Relaxed crystal structures

Zr3Ir4Zn (Im-3m), relaxed in r2SCAN:
{"group": "Im-3m", "cell": {"a": 6.455}, "sites": [["Zn", "2a", 0, 0, 0], ["Zr", "6b", 0, 0.5, 0.5], ["Ir", "8c", 0.25, 0.25, 0.25]]}

Zr3Os4Zn (Im-3m), relaxed in r2SCAN:
{"group": "Im-3m", "cell": {"a": 6.417}, "sites": [["Zn", "2a", 0, 0, 0], ["Zr", "6b", 0, 0.5, 0.5], ["Os", "8c", 0.25, 0.25, 0.25]]}

Zr2Os3Zn (P63/mmc), relaxed in r2SCAN:
{"group": "P6_3/mmc", "cell": {"a": 5.261, "c": 8.303}, "sites": [["Zr", "4f", "1/3", "2/3", 0.0638], ["Zn", "2a", 0, 0, 0], ["Os", "6h", 0.8304, 0.6608, 0.25]]}

Zr2Re3Zn (P63/mmc), relaxed in r2SCAN:
{"group": "P6_3/mmc", "cell": {"a": 5.206, "c": 8.698}, "sites": [["Zr", "4f", "1/3", "2/3", 0.0672], ["Zn", "2a", 0, 0, 0], ["Re", "6h", 0.8296, 0.6592, 0.25]]}

Zr3TaRe6Zn2 (P3m1), relaxed in r2SCAN:
{"group": "P3m1", "cell": {"a": 5.183, "c": 8.614}, "sites": [["Ta", "1b", "1/3", "2/3", 0.067], ["Zr", "1b", "1/3", "2/3", 0.4312], ["Zr", "1c", "2/3", "1/3", 0.5641], ["Zr", "1c", "2/3", "1/3", 0.9335], ["Zn", "1a", 0, 0, -0.0027], ["Zn", "1a", 0, 0, 0.4971], ["Re", "3d", 0.8297, 0.1703, 0.2442], ["Re", "3d", 0.1704, 0.8296, 0.7505]]}

Zr2Re2OsZn (Cmcm), relaxed in r2SCAN:
{"group": "Cmcm", "cell": {"a": 5.178, "b": 9.071, "c": 8.616}, "sites": [["Zr", "8f", 0, 0.3336, 0.0669], ["Zn", "4a", 0, 0, 0], ["Os", "4c", 0, 0.831, 0.25], ["Re", "8g", 0.7434, 0.085, 0.25]]}

HfZr3Re6Zn2 (P3m1), relaxed in r2SCAN:
{"group": "P3m1", "cell": {"a": 5.203, "c": 8.669}, "sites": [["Hf", "1b", "1/3", "2/3", 0.0675], ["Zr", "1b", "1/3", "2/3", 0.4324], ["Zr", "1c", "2/3", "1/3", 0.5671], ["Zr", "1c", "2/3", "1/3", 0.9336], ["Zn", "1a", 0, 0, 0], ["Zn", "1a", 0, 0, 0.5002], ["Re", "3d", 0.8295, 0.1705, 0.2491], ["Re", "3d", 0.1706, 0.8294, 0.7509]]}

Zr2Re3Zn (R-3m), relaxed in r2SCAN:
{"group": "R-3m", "cell": {"a": 5.195, "c": 13.091}, "sites": [["Zr", "6c", 0, 0, 0.3783], ["Zn", "3a", 0, 0, 0], ["Re", "9d", 0.5, 0, 0.5]]}

Zr2Ta2Os3Zn (R-3m), relaxed in r2SCAN:
{"group": "R-3m", "cell": {"a": 4.512, "c": 23.155}, "sites": [["Zn", "3a", 0, 0, 0], ["Ta", "6c", 0, 0, 0.126], ["Os", "6c", 0, 0, 0.2412], ["Zr", "6c", 0, 0, 0.3777], ["Os", "3b", 0, 0, 0.5]]}

HfZr3Re6Zn2 (P3m1), relaxed in r2SCAN:
{"group": "P3m1", "cell": {"a": 5.245, "c": 17.242}, "sites": [["Zr", "1b", "1/3", "2/3", 0.0315], ["Zr", "1b", "1/3", "2/3", 0.2244], ["Hf", "1b", "1/3", "2/3", 0.5341], ["Hf", "1b", "1/3", "2/3", 0.7222], ["Zr", "1c", "2/3", "1/3", 0.2853], ["Zr", "1c", "2/3", "1/3", 0.4742], ["Zr", "1c", "2/3", "1/3", 0.7858], ["Zr", "1c", "2/3", "1/3", 0.9701], ["Zn", "1a", 0, 0, 0.0085], ["Re", "1a", 0, 0, 0.2565], ["Re", "1a", 0, 0, 0.5041], ["Re", "1a", 0, 0, 0.7535], ["Zn", "3d", 0.8298, 0.1702, 0.1291], ["Re", "3d", 0.1715, 0.8285, 0.3784], ["Re", "3d", 0.8287, 0.1713, 0.6297], ["Re", "3d", 0.1695, 0.8305, 0.8811]]}

HfZr3Re6Zn2 (P3m1), relaxed in r2SCAN:
{"group": "P3m1", "cell": {"a": 5.22, "c": 26.012}, "sites": [["Zr", "1b", "1/3", "2/3", 0.019], ["Zr", "1b", "1/3", "2/3", 0.1454], ["Zr", "1b", "1/3", "2/3", 0.3522], ["Zr", "1b", "1/3", "2/3", 0.4769], ["Hf", "1b", "1/3", "2/3", 0.6881], ["Hf", "1b", "1/3", "2/3", 0.8136], ["Zr", "1c", "2/3", "1/3", 0.1887], ["Zr", "1c", "2/3", "1/3", 0.311], ["Zr", "1c", "2/3", "1/3", 0.5223], ["Zr", "1c", "2/3", "1/3", 0.6462], ["Hf", "1c", "2/3", "1/3", 0.8538], ["Zr", "1c", "2/3", "1/3", 0.9756], ["Zn", "1a", 0, 0, 0.0031], ["Zn", "1a", 0, 0, 0.1613], ["Re", "1a", 0, 0, 0.3308], ["Zn", "1a", 0, 0, 0.4994], ["Re", "1a", 0, 0, 0.6682], ["Re", "1a", 0, 0, 0.8338], ["Zn", "3d", 0.8277, 0.1723, 0.0822], ["Re", "3d", 0.1692, 0.8308, 0.2463], ["Re", "3d", 0.8306, 0.1694, 0.4156], ["Re", "3d", 0.1697, 0.8303, 0.5831], ["Re", "3d", 0.8291, 0.1709, 0.7508], ["Re", "3d", 0.1695, 0.8305, 0.9181]]}
